Relaxed structures from a DFT study of ZnMe2 adsorbed on hydroxylated β-Ga2O3(010), with 5.8 terminal OH and 5.8 bridging OH per nm²

They can include metastable forms and reference structures, such as a clean host or a free molecule. Learned potentials proposed many of the starting structures, and made any amorphous part.

A slab (C2Ga48H38O88Zn), relaxed in r2SCAN+rVV10 with the first 64 atoms held:
177
Lattice="11.595 0 0 -2.9132 11.8541 0 0 0 33" pbc="T T F"
H 0.086 2.013 5
H 5.877 2.017 5.003
H 3.481 5.823 5.08
H 9.279 5.826 5.08
H 0.776 6.104 5.14
H 6.575 6.106 5.142
H 3.143 9.469 5.338
H 8.938 9.467 5.337
O 2.661 6.245 5.365
O 8.458 6.245 5.366
O -0.102 5.953 5.536
O 5.697 5.956 5.538
O 2.764 10.25 5.752
O 8.56 10.249 5.751
O -0.211 1.915 5.909
O 5.583 1.913 5.912
H -0.789 7.461 6.334
H 5.008 7.463 6.335
H 4.661 0.448 6.402
H 10.461 0.448 6.402
H -1.98 11.414 6.382
H 3.818 11.414 6.382
H 4.384 3.201 6.571
H 10.173 3.206 6.567
Ga 0.117 4.928 7.009
Ga 5.914 4.929 7.009
Ga 2.827 6.977 6.999
Ga 8.624 6.977 7
O 1.466 0.061 7.066
O 7.263 0.061 7.067
O -1.32 7.886 7.054
O 4.476 7.888 7.054
O 1.3 11.826 7.138
O 7.098 11.827 7.137
O 1.547 3.789 7.156
O 7.344 3.789 7.156
O 4.306 3.982 7.152
O 10.102 3.982 7.155
O 1.374 8.075 7.207
O 7.172 8.075 7.207
Ga 1.709 9.922 7.244
Ga 7.506 9.922 7.244
Ga 1.116 1.959 7.26
Ga 6.912 1.959 7.261
Ga 2.921 4.041 8.534
Ga 8.717 4.042 8.535
Ga 4.236 1.048 8.644
Ga 10.034 1.049 8.644
O 2.686 2.036 8.598
O 8.483 2.036 8.598
O 0.06 5.902 8.586
O 5.857 5.903 8.587
O 2.857 5.961 8.554
O 8.654 5.961 8.554
Ga -0.029 7.827 8.558
Ga 5.768 7.827 8.558
O 0.17 9.835 8.603
O 5.967 9.835 8.604
Ga -1.381 10.825 8.586
Ga 4.416 10.825 8.587
O 2.834 9.941 8.747
O 8.632 9.941 8.747
O 0.025 1.931 8.768
O 5.823 1.93 8.769
O 4.151 3.98 10.048
O 9.947 3.979 10.047
O -1.292 7.88 10.043
O 4.504 7.877 10.042
O 7.34 3.846 10.133
O 1.544 3.851 10.134
Ga -0.036 4.838 10.069
Ga 5.765 4.838 10.068
Ga 2.897 7 10.076
Ga 8.696 7.001 10.077
O 1.331 8.015 10.141
O 7.127 8.011 10.139
O 4.273 0.048 10.189
O 10.075 0.046 10.186
Ga 1.331 1.873 10.215
Ga 7.128 1.868 10.22
Ga 1.552 9.991 10.214
Ga 7.344 9.989 10.212
O -1.401 11.819 10.15
O 4.398 11.813 10.158
Ga 2.988 4.047 11.563
Ga 8.784 4.042 11.565
O 0.051 5.904 11.569
O 5.846 5.897 11.572
O 2.813 5.963 11.6
O 8.616 5.959 11.596
Ga -0.127 7.819 11.571
Ga 5.671 7.815 11.568
O 5.889 9.796 11.648
Ga 4.354 1.062 11.734
Ga 10.154 1.063 11.727
O 0.168 1.934 11.733
O 5.972 1.917 11.744
O 2.777 2.063 11.659
O 8.576 2.057 11.658
O 0.09 9.801 11.652
O 2.707 9.945 11.747
O 8.505 9.935 11.743
Ga -1.481 10.81 11.696
Ga 4.322 10.812 11.715
O 4.289 4 13.006
O 10.098 4.003 12.998
O -1.416 7.847 13.026
O 4.388 7.841 13.024
Ga 0.084 4.9 13.09
Ga 5.881 4.88 13.087
Ga 2.797 6.966 13.146
O 10.069 0.028 13.245
Ga 1.407 1.906 13.24
O 1.637 3.907 13.179
O 7.442 3.905 13.163
Ga 8.601 6.944 13.15
O 7.052 7.94 13.168
O 1.241 7.955 13.164
Ga 1.44 9.955 13.234
Ga 7.246 9.954 13.233
O -1.438 11.838 13.232
O 4.261 0.031 13.258
Ga 7.22 1.896 13.257
O 4.365 11.825 13.268
Ga 3.21 3.995 14.524
Ga 9.026 3.991 14.524
Ga 5.511 7.84 14.533
Ga -0.318 7.856 14.55
O 5.827 1.983 14.632
O 2.779 2.155 14.648
O 8.592 2.164 14.635
O 5.912 5.941 14.605
O 0.122 5.968 14.602
O 0.032 9.7 14.616
O 5.846 9.688 14.578
O 0.038 1.953 14.665
O 2.863 5.891 14.68
O 8.668 5.871 14.686
O 2.739 9.873 14.725
O 8.556 9.907 14.744
Ga 4.232 1.028 14.818
Ga 10.016 1.015 14.813
Ga -1.405 10.822 14.778
Ga 4.391 10.781 14.803
H 5.778 2.748 15.234
H -0.118 2.79 15.163
H -0.304 5.479 15.344
H 5.461 5.46 15.339
H 3.39 6.396 15.367
H 9.198 6.386 15.376
H 2.219 10.28 15.457
H 8.013 10.275 15.479
O 10.404 4.024 15.819
O 4.527 4.034 15.876
H 1.537 0.928 16.024
O -1.375 7.475 16.018
O 4.463 7.507 16.024
O 1.657 -0.001 16.269
O 4.501 0.008 16.287
O 7.205 11.796 16.263
O 4.527 11.487 16.449
H 4.14 8.279 16.497
H -1.735 8.191 16.554
H 6.302 11.668 16.622
H 6.611 0.032 16.744
H 10.225 3.8 16.738
H 0.723 11.697 16.696
H 4.228 4.046 16.789
H 8.295 9.287 17.498
H 0.493 2.421 17.568
Zn -2.806 11.769 17.983
H -1.636 9.516 18.099
C 8.914 9.829 18.224
C 0.013 1.834 18.362
H 10.558 2.146 18.414
H 8.606 9.479 19.211
H 0.481 2.133 19.303

A slab (C2Ga48H38O88Zn), relaxed in r2SCAN+rVV10 with the first 64 atoms held:
177
Lattice="11.595 0 0 -2.9132 11.8541 0 0 0 33" pbc="T T F"
H 0.086 2.013 5
H 5.877 2.017 5.003
H 3.481 5.823 5.08
H 9.279 5.826 5.08
H 0.776 6.104 5.14
H 6.575 6.106 5.142
H 3.143 9.469 5.338
H 8.938 9.467 5.337
O 2.661 6.245 5.365
O 8.458 6.245 5.366
O -0.102 5.953 5.536
O 5.697 5.956 5.538
O 2.764 10.25 5.752
O 8.56 10.249 5.751
O -0.211 1.915 5.909
O 5.583 1.913 5.912
H -0.789 7.461 6.334
H 5.008 7.463 6.335
H 4.661 0.448 6.402
H 10.461 0.448 6.402
H -1.98 11.414 6.382
H 3.818 11.414 6.382
H 4.384 3.201 6.571
H 10.173 3.206 6.567
Ga 0.117 4.928 7.009
Ga 5.914 4.929 7.009
Ga 2.827 6.977 6.999
Ga 8.624 6.977 7
O 1.466 0.061 7.066
O 7.263 0.061 7.067
O -1.32 7.886 7.054
O 4.476 7.888 7.054
O 1.3 11.826 7.138
O 7.098 11.827 7.137
O 1.547 3.789 7.156
O 7.344 3.789 7.156
O 4.306 3.982 7.152
O 10.102 3.982 7.155
O 1.374 8.075 7.207
O 7.172 8.075 7.207
Ga 1.709 9.922 7.244
Ga 7.506 9.922 7.244
Ga 1.116 1.959 7.26
Ga 6.912 1.959 7.261
Ga 2.921 4.041 8.534
Ga 8.717 4.042 8.535
Ga 4.236 1.048 8.644
Ga 10.034 1.049 8.644
O 2.686 2.036 8.598
O 8.483 2.036 8.598
O 0.06 5.902 8.586
O 5.857 5.903 8.587
O 2.857 5.961 8.554
O 8.654 5.961 8.554
Ga -0.029 7.827 8.558
Ga 5.768 7.827 8.558
O 0.17 9.835 8.603
O 5.967 9.835 8.604
Ga -1.381 10.825 8.586
Ga 4.416 10.825 8.587
O 2.834 9.941 8.747
O 8.632 9.941 8.747
O 0.025 1.931 8.768
O 5.823 1.93 8.769
O 4.151 3.98 10.048
O 9.947 3.979 10.047
O -1.292 7.88 10.043
O 4.504 7.877 10.042
O 7.34 3.846 10.133
O 1.544 3.85 10.134
Ga -0.036 4.838 10.069
Ga 5.764 4.838 10.068
Ga 2.897 7 10.076
Ga 8.696 7.001 10.076
O 1.331 8.015 10.141
O 7.127 8.011 10.139
O 4.273 0.048 10.189
O 10.075 0.046 10.186
Ga 1.331 1.873 10.215
Ga 7.128 1.868 10.22
Ga 1.552 9.991 10.213
Ga 7.344 9.989 10.212
O -1.401 11.818 10.15
O 4.398 11.813 10.158
Ga 2.988 4.047 11.563
Ga 8.784 4.042 11.565
O 0.051 5.904 11.568
O 5.846 5.897 11.571
O 2.813 5.963 11.6
O 8.616 5.959 11.596
Ga -0.127 7.819 11.571
Ga 5.671 7.815 11.568
O 5.889 9.796 11.648
Ga 4.354 1.062 11.734
Ga 10.153 1.063 11.728
O 0.168 1.934 11.733
O 5.972 1.917 11.744
O 2.777 2.063 11.659
O 8.576 2.056 11.657
O 0.09 9.801 11.652
O 2.707 9.945 11.747
O 8.505 9.935 11.743
Ga -1.481 10.81 11.696
Ga 4.322 10.812 11.714
O 4.289 4 13.006
O 10.098 4.003 12.998
O -1.416 7.846 13.026
O 4.388 7.841 13.024
Ga 0.084 4.9 13.09
Ga 5.881 4.88 13.087
Ga 2.797 6.966 13.146
O 10.069 0.028 13.246
Ga 1.407 1.906 13.24
O 1.637 3.907 13.179
O 7.442 3.905 13.163
Ga 8.601 6.944 13.15
O 7.051 7.94 13.167
O 1.241 7.955 13.164
Ga 1.44 9.955 13.234
Ga 7.245 9.954 13.233
O -1.439 11.838 13.232
O 4.26 0.031 13.257
Ga 7.219 1.896 13.256
O 4.365 11.825 13.268
Ga 3.21 3.995 14.524
Ga 9.025 3.991 14.524
Ga 5.51 7.84 14.533
Ga -0.319 7.855 14.549
O 5.827 1.982 14.631
O 2.779 2.155 14.648
O 8.591 2.164 14.635
O 5.911 5.941 14.605
O 0.122 5.968 14.602
O 0.032 9.7 14.616
O 5.846 9.688 14.578
O 0.038 1.953 14.665
O 2.863 5.89 14.68
O 8.667 5.871 14.685
O 2.739 9.874 14.725
O 8.556 9.906 14.743
Ga 4.231 1.028 14.818
Ga 10.016 1.015 14.813
Ga -1.405 10.822 14.778
Ga 4.391 10.781 14.802
H 5.778 2.748 15.233
H -0.118 2.79 15.164
H -0.305 5.478 15.344
H 5.46 5.459 15.338
H 3.39 6.396 15.366
H 9.198 6.386 15.375
H 2.219 10.281 15.457
H 8.014 10.272 15.48
O 10.403 4.025 15.82
O 4.527 4.034 15.875
H 1.534 0.927 16.026
O -1.377 7.473 16.017
O 4.462 7.507 16.024
O 4.5 0.007 16.287
O 7.206 11.797 16.264
O -1.257 11.851 16.27
O 4.527 11.49 16.447
H 4.137 8.279 16.495
H -1.738 8.189 16.553
H 6.302 11.669 16.622
H 6.61 0.033 16.742
H 10.222 3.805 16.74
H 0.722 11.696 16.696
H 4.228 4.046 16.788
H 8.282 9.28 17.503
H 0.475 2.416 17.562
Zn -2.809 11.763 17.984
H -1.641 9.511 18.08
C 8.911 9.823 18.22
C 0.013 1.827 18.366
H 10.558 2.136 18.439
H 8.617 9.472 19.212
H 0.498 2.128 19.298

A slab (C2Ga48H38O88Zn), relaxed in r2SCAN+rVV10 with the first 64 atoms held:
177
Lattice="11.595 0 0 -2.9132 11.8541 0 0 0 33" pbc="T T F"
H 0.086 2.013 5
H 5.877 2.017 5.003
H 3.481 5.823 5.08
H 9.279 5.826 5.08
H 0.776 6.104 5.14
H 6.575 6.106 5.142
H 3.143 9.469 5.338
H 8.938 9.467 5.337
O 2.661 6.245 5.365
O 8.458 6.245 5.366
O -0.102 5.953 5.536
O 5.697 5.956 5.538
O 2.764 10.25 5.752
O 8.56 10.249 5.751
O -0.211 1.915 5.909
O 5.583 1.913 5.912
H -0.789 7.461 6.334
H 5.008 7.463 6.335
H 4.661 0.448 6.402
H 10.461 0.448 6.402
H -1.98 11.414 6.382
H 3.818 11.414 6.382
H 4.384 3.201 6.571
H 10.173 3.206 6.567
Ga 0.117 4.928 7.009
Ga 5.914 4.929 7.009
Ga 2.827 6.977 6.999
Ga 8.624 6.977 7
O 1.466 0.061 7.066
O 7.263 0.061 7.067
O -1.32 7.886 7.054
O 4.476 7.888 7.054
O 1.3 11.826 7.138
O 7.098 11.827 7.137
O 1.547 3.789 7.156
O 7.344 3.789 7.156
O 4.306 3.982 7.152
O 10.102 3.982 7.155
O 1.374 8.075 7.207
O 7.172 8.075 7.207
Ga 1.709 9.922 7.244
Ga 7.506 9.922 7.244
Ga 1.116 1.959 7.26
Ga 6.912 1.959 7.261
Ga 2.921 4.041 8.534
Ga 8.717 4.042 8.535
Ga 4.236 1.048 8.644
Ga 10.034 1.049 8.644
O 2.686 2.036 8.598
O 8.483 2.036 8.598
O 0.06 5.902 8.586
O 5.857 5.903 8.587
O 2.857 5.961 8.554
O 8.654 5.961 8.554
Ga -0.029 7.827 8.558
Ga 5.768 7.827 8.558
O 0.17 9.835 8.603
O 5.967 9.835 8.604
Ga -1.381 10.825 8.586
Ga 4.416 10.825 8.587
O 2.834 9.941 8.747
O 8.632 9.941 8.747
O 0.025 1.931 8.768
O 5.823 1.93 8.769
O 4.15 3.98 10.05
O -1.29 7.877 10.042
O 4.506 7.884 10.04
O 1.543 3.849 10.13
O 7.339 3.85 10.136
O 9.948 3.982 10.053
Ga -0.034 4.843 10.076
Ga 5.762 4.841 10.073
Ga 2.901 7.004 10.072
Ga 8.694 7.006 10.066
O 1.331 8.009 10.14
O 7.126 8.016 10.137
O 4.277 0.045 10.187
O 10.072 0.05 10.188
Ga 1.33 1.871 10.213
Ga 7.126 1.872 10.222
Ga 1.55 9.989 10.215
Ga 7.343 9.993 10.21
O -1.403 11.813 10.155
O 4.394 11.816 10.157
O 2.778 2.054 11.645
Ga 2.985 4.048 11.566
Ga 8.782 4.048 11.568
O 0.047 5.889 11.591
O 5.841 5.904 11.575
O 2.819 5.965 11.59
O 8.609 5.965 11.583
Ga -0.12 7.808 11.567
Ga 5.668 7.824 11.568
O 0.097 9.79 11.646
O 5.886 9.811 11.646
Ga 4.358 1.061 11.73
Ga 10.146 1.067 11.728
O 0.166 1.933 11.738
O 5.971 1.925 11.746
O 8.572 2.066 11.657
O 2.708 9.935 11.749
O 8.501 9.939 11.742
Ga -1.473 10.796 11.701
Ga 4.315 10.818 11.714
O 4.282 4.005 13.012
O 10.067 4.013 13.029
O -1.409 7.854 13.016
O 4.377 7.856 13.021
Ga 0.076 4.86 13.11
Ga 5.863 4.898 13.098
Ga 2.803 6.95 13.141
Ga 8.588 6.989 13.107
O 7.027 7.959 13.146
O 4.273 0.025 13.247
Ga 1.43 1.885 13.217
O 1.65 3.912 13.151
O 7.421 3.916 13.184
O 1.247 7.937 13.179
Ga 1.452 9.954 13.242
Ga 7.233 9.97 13.225
O -1.427 11.815 13.243
O 10.08 0.05 13.262
Ga 7.214 1.899 13.263
O 4.37 11.833 13.262
Ga 3.19 3.984 14.534
Ga 8.962 4.025 14.533
Ga -0.295 7.839 14.529
Ga 5.489 7.861 14.534
O 0.047 2.062 14.622
O 2.784 2.14 14.598
O 8.604 2.174 14.616
O 0.082 5.923 14.633
O 8.616 5.946 14.645
O 5.884 5.961 14.617
O 0.045 9.69 14.591
O 5.848 9.706 14.591
O 5.832 1.956 14.658
O 2.847 5.885 14.678
O 8.544 9.876 14.726
Ga 4.219 1.017 14.812
Ga 10.046 1.07 14.812
O 2.751 9.918 14.756
Ga -1.403 10.797 14.792
Ga 4.407 10.821 14.819
H 5.744 2.747 15.225
H 5.428 5.478 15.346
H 9.152 6.458 15.317
H -0.404 5.473 15.36
H 3.367 6.392 15.368
H 0.517 2.173 15.465
H 2.213 10.336 15.473
H 8.013 10.271 15.451
O 4.525 4.023 15.866
O -1.355 7.517 16.023
O 4.429 7.535 16.02
O 10.01 4.201 16.092
O 10.332 0.089 16.305
O 1.501 11.84 16.279
H 1.305 4.059 16.443
H -1.72 8.303 16.439
H 4.044 8.312 16.433
O -1.295 11.611 16.393
O 4.642 11.579 16.43
H 6.775 0.205 16.728
H 9.537 4.75 16.728
H 0.631 11.696 16.689
H -2.177 11.821 16.733
H 6.555 11.804 16.735
H 4.191 3.963 16.766
H 1.907 2.464 16.998
C 1.288 3.326 17.262
Zn -0.56 2.907 17.75
H 8.655 2.103 17.924
H 1.755 3.805 18.129
C 9.401 2.425 18.657
H 8.981 3.273 19.208
H 9.542 1.611 19.371

A slab (C2Ga48H38O88Zn), relaxed in r2SCAN+rVV10 with the first 64 atoms held:
177
Lattice="11.595 0 0 -2.9132 11.8541 0 0 0 33" pbc="T T F"
H 0.086 2.013 5
H 5.877 2.017 5.003
H 3.481 5.823 5.08
H 9.279 5.826 5.08
H 0.776 6.104 5.14
H 6.575 6.106 5.142
H 3.143 9.469 5.338
H 8.938 9.467 5.337
O 2.661 6.245 5.365
O 8.458 6.245 5.366
O -0.102 5.953 5.536
O 5.697 5.956 5.538
O 2.764 10.25 5.752
O 8.56 10.249 5.751
O -0.211 1.915 5.909
O 5.583 1.913 5.912
H -0.789 7.461 6.334
H 5.008 7.463 6.335
H 4.661 0.448 6.402
H 10.461 0.448 6.402
H -1.98 11.414 6.382
H 3.818 11.414 6.382
H 4.384 3.201 6.571
H 10.173 3.206 6.567
Ga 0.117 4.928 7.009
Ga 5.914 4.929 7.009
Ga 2.827 6.977 6.999
Ga 8.624 6.977 7
O 1.466 0.061 7.066
O 7.263 0.061 7.067
O -1.32 7.886 7.054
O 4.476 7.888 7.054
O 1.3 11.826 7.138
O 7.098 11.827 7.137
O 1.547 3.789 7.156
O 7.344 3.789 7.156
O 4.306 3.982 7.152
O 10.102 3.982 7.155
O 1.374 8.075 7.207
O 7.172 8.075 7.207
Ga 1.709 9.922 7.244
Ga 7.506 9.922 7.244
Ga 1.116 1.959 7.26
Ga 6.912 1.959 7.261
Ga 2.921 4.041 8.534
Ga 8.717 4.042 8.535
Ga 4.236 1.048 8.644
Ga 10.034 1.049 8.644
O 2.686 2.036 8.598
O 8.483 2.036 8.598
O 0.06 5.902 8.586
O 5.857 5.903 8.587
O 2.857 5.961 8.554
O 8.654 5.961 8.554
Ga -0.029 7.827 8.558
Ga 5.768 7.827 8.558
O 0.17 9.835 8.603
O 5.967 9.835 8.604
Ga -1.381 10.825 8.586
Ga 4.416 10.825 8.587
O 2.834 9.941 8.747
O 8.632 9.941 8.747
O 0.025 1.931 8.768
O 5.823 1.93 8.769
O 9.949 3.975 10.045
O -1.293 7.882 10.035
O 4.504 7.88 10.043
O 7.339 3.844 10.132
O 1.542 3.851 10.135
O 4.149 3.985 10.051
Ga -0.037 4.838 10.072
Ga 5.764 4.84 10.072
Ga 2.897 7.004 10.073
Ga 8.694 7.009 10.064
O 1.329 8.016 10.135
O 7.125 8.013 10.142
O 10.072 0.046 10.188
O 4.272 0.052 10.19
Ga 1.329 1.87 10.223
Ga 7.129 1.865 10.218
Ga 1.546 9.997 10.208
Ga 7.347 9.991 10.211
O -1.401 11.815 10.16
O 4.398 11.81 10.158
Ga 8.784 4.033 11.56
Ga 2.979 4.054 11.565
O 0.051 5.904 11.573
O 5.848 5.902 11.577
O 2.82 5.973 11.6
O 8.605 5.951 11.57
Ga -0.121 7.819 11.553
Ga 5.665 7.816 11.572
Ga 4.349 1.075 11.731
Ga 10.156 1.052 11.737
O 0.171 1.923 11.745
O 5.973 1.918 11.739
O 2.771 2.071 11.662
O 8.582 2.051 11.657
O 0.087 9.803 11.652
O 5.89 9.793 11.657
O 2.708 9.936 11.736
O 8.505 9.94 11.734
Ga -1.483 10.819 11.723
Ga 4.322 10.807 11.712
O 4.279 4.017 13.005
O 10.089 4.03 13.002
O -1.419 7.823 13
O 4.391 7.859 13.039
Ga 0.075 4.924 13.113
Ga 5.878 4.879 13.092
Ga 8.589 6.936 13.108
Ga 2.806 6.971 13.146
O 1.627 3.936 13.185
O 7.436 3.897 13.161
O 1.236 7.937 13.15
O 7.048 7.945 13.183
Ga 7.25 9.945 13.236
Ga 1.452 9.967 13.219
O 4.267 0.04 13.25
O 10.093 0.01 13.26
Ga 1.401 1.914 13.266
Ga 7.212 1.881 13.254
O -1.442 11.84 13.275
O 4.377 11.814 13.262
Ga 3.207 4.003 14.527
Ga 9.003 3.97 14.515
Ga -0.31 7.876 14.497
O 0.004 2.011 14.638
O 5.809 1.991 14.612
O 8.595 2.139 14.612
O 2.775 2.173 14.628
O 5.887 5.949 14.602
O 8.619 5.863 14.642
Ga 5.501 7.856 14.556
O 0.077 9.704 14.59
O 5.866 9.712 14.626
O 8.628 9.847 14.648
O 2.843 5.905 14.69
O 0.064 5.986 14.66
O 2.759 9.856 14.696
Ga 4.21 1.041 14.813
Ga 10.025 1.009 14.816
Ga -1.369 10.824 14.824
Ga 4.393 10.797 14.821
H 8.776 9.017 15.147
H 5.802 2.729 15.246
H -0.09 2.809 15.194
H 5.444 5.47 15.342
H -0.409 5.49 15.373
H 3.352 6.399 15.39
H 9.074 6.36 15.362
H 2.223 10.198 15.442
O -1.632 7.788 15.85
O 4.516 4.049 15.881
O 10.288 4.081 15.884
O 4.476 7.526 16.052
H 7.329 10.935 16.087
O 4.426 0.021 16.283
O 10.245 0.022 16.313
O 4.348 11.642 16.404
O -1.229 11.553 16.453
H 6.35 0.042 16.627
H 0.84 0.082 16.726
H 9.978 3.773 16.748
H -1.396 8.077 16.736
H 4.366 8.246 16.68
H 0.646 11.748 16.708
H 4.221 4.036 16.795
H 8.329 2.478 17.281
H 6.255 9.467 17.699
Zn 8.795 0.112 18.055
C 8.806 2.075 18.183
H 9.85 2.414 18.227
C 5.972 10.078 18.568
H 4.992 9.72 18.904
H 8.297 2.502 19.05
H 6.684 9.848 19.365

A slab (C2Ga48H38O88Zn), relaxed in r2SCAN+rVV10 with the first 64 atoms held:
177
Lattice="11.595 0 0 -2.9132 11.8541 0 0 0 33" pbc="T T F"
H 0.086 2.013 5
H 5.877 2.017 5.003
H 3.481 5.823 5.08
H 9.279 5.826 5.08
H 0.776 6.104 5.14
H 6.575 6.106 5.142
H 3.143 9.469 5.338
H 8.938 9.467 5.337
O 2.661 6.245 5.365
O 8.458 6.245 5.366
O -0.102 5.953 5.536
O 5.697 5.956 5.538
O 2.764 10.25 5.752
O 8.56 10.249 5.751
O -0.211 1.915 5.909
O 5.583 1.913 5.912
H -0.789 7.461 6.334
H 5.008 7.463 6.335
H 4.661 0.448 6.402
H 10.461 0.448 6.402
H -1.98 11.414 6.382
H 3.818 11.414 6.382
H 4.384 3.201 6.571
H 10.173 3.206 6.567
Ga 0.117 4.928 7.009
Ga 5.914 4.929 7.009
Ga 2.827 6.977 6.999
Ga 8.624 6.977 7
O 1.466 0.061 7.066
O 7.263 0.061 7.067
O -1.32 7.886 7.054
O 4.476 7.888 7.054
O 1.3 11.826 7.138
O 7.098 11.827 7.137
O 1.547 3.789 7.156
O 7.344 3.789 7.156
O 4.306 3.982 7.152
O 10.102 3.982 7.155
O 1.374 8.075 7.207
O 7.172 8.075 7.207
Ga 1.709 9.922 7.244
Ga 7.506 9.922 7.244
Ga 1.116 1.959 7.26
Ga 6.912 1.959 7.261
Ga 2.921 4.041 8.534
Ga 8.717 4.042 8.535
Ga 4.236 1.048 8.644
Ga 10.034 1.049 8.644
O 2.686 2.036 8.598
O 8.483 2.036 8.598
O 0.06 5.902 8.586
O 5.857 5.903 8.587
O 2.857 5.961 8.554
O 8.654 5.961 8.554
Ga -0.029 7.827 8.558
Ga 5.768 7.827 8.558
O 0.17 9.835 8.603
O 5.967 9.835 8.604
Ga -1.381 10.825 8.586
Ga 4.416 10.825 8.587
O 2.834 9.941 8.747
O 8.632 9.941 8.747
O 0.025 1.931 8.768
O 5.823 1.93 8.769
O -1.292 7.877 10.038
O 4.511 7.879 10.04
O 1.538 3.857 10.136
O 7.338 3.853 10.143
O 4.139 3.99 10.072
O 9.938 3.986 10.077
Ga -0.04 4.842 10.081
Ga 5.759 4.84 10.081
Ga 2.902 7.009 10.057
Ga 8.699 6.995 10.069
O 1.328 8.008 10.129
O 7.129 8.004 10.133
O -1.405 11.827 10.144
O 4.276 0.049 10.186
O 10.075 0.048 10.186
Ga 1.327 1.887 10.215
Ga 7.125 1.883 10.224
Ga 1.548 9.992 10.206
Ga 7.343 9.989 10.204
O 4.394 11.823 10.153
O 2.774 2.069 11.643
Ga 8.777 4.045 11.617
Ga 2.978 4.062 11.61
O 0.022 5.892 11.6
O 5.831 5.884 11.6
O 2.798 5.98 11.579
O 8.609 5.957 11.587
Ga -0.115 7.812 11.554
Ga 5.69 7.807 11.557
O 0.097 9.798 11.627
O 5.896 9.805 11.63
Ga 4.354 1.076 11.721
Ga 10.143 1.062 11.727
O 0.156 1.943 11.747
O 8.573 2.068 11.657
O 2.72 9.917 11.723
O 8.513 9.916 11.725
Ga -1.477 10.794 11.671
Ga 4.321 10.804 11.696
O 5.964 1.946 11.751
O -1.406 7.858 13
O 4.402 7.885 13.006
O 10.045 4.02 13.126
O 4.192 4.079 13.111
Ga 0.032 4.883 13.133
Ga 5.83 4.87 13.133
Ga 2.824 7.015 13.081
Ga 8.592 6.976 13.109
O 1.252 7.982 13.142
O 7.037 7.959 13.133
O 4.297 0.012 13.219
O 10.101 0.013 13.238
Ga 1.432 1.894 13.209
O 1.593 3.913 13.173
O 7.409 3.908 13.233
Ga 7.241 9.949 13.205
Ga 1.459 9.961 13.21
O -1.424 11.815 13.204
O 4.359 11.812 13.246
Ga 7.222 1.89 13.263
O 2.819 2.086 14.539
Ga -0.329 7.892 14.513
Ga 5.506 7.857 14.525
O 8.623 2.087 14.559
O 5.892 5.981 14.63
O 8.663 5.97 14.636
O 0.044 9.726 14.595
O 5.858 9.695 14.588
O 5.851 1.948 14.675
Ga 3.063 3.976 14.687
Ga 8.945 3.998 14.677
O 0.229 6.004 14.669
H 1.228 6.037 14.748
O 2.794 6.031 14.689
O 2.746 9.894 14.736
O 8.551 9.865 14.741
Ga -1.416 10.812 14.746
Ga 4.249 1.001 14.781
Ga 10.053 1.013 14.804
O 0.14 1.906 14.782
Ga 4.406 10.801 14.794
H 5.707 2.775 15.182
H 9.183 6.473 15.322
H 3.366 6.581 15.344
H 0.69 1.372 15.416
H 5.428 5.486 15.351
H 7.994 10.307 15.43
H 2.211 10.311 15.453
H 1.025 3.277 15.844
O 4.572 4.062 15.845
O -1.382 7.59 16.006
O 4.385 7.561 15.998
O 1.662 3.961 16.11
H -1.912 8.358 16.243
O -1.446 11.851 16.246
O 1.495 11.824 16.262
O 7.327 11.802 16.267
H 3.987 8.356 16.367
O 4.584 11.492 16.445
C 9.588 4.036 16.548
H 6.438 11.655 16.642
H 6.726 0.151 16.714
H 10.309 3.237 16.739
H -2.271 11.699 16.734
H 0.626 11.714 16.675
H 4.34 3.964 16.772
H 10.025 5.009 16.792
Zn 0.931 5.402 16.995
H 8.748 3.877 17.229
H 0.97 7.763 17.785
C 0.719 6.809 18.253
H -0.322 6.858 18.571
H 1.363 6.658 19.119
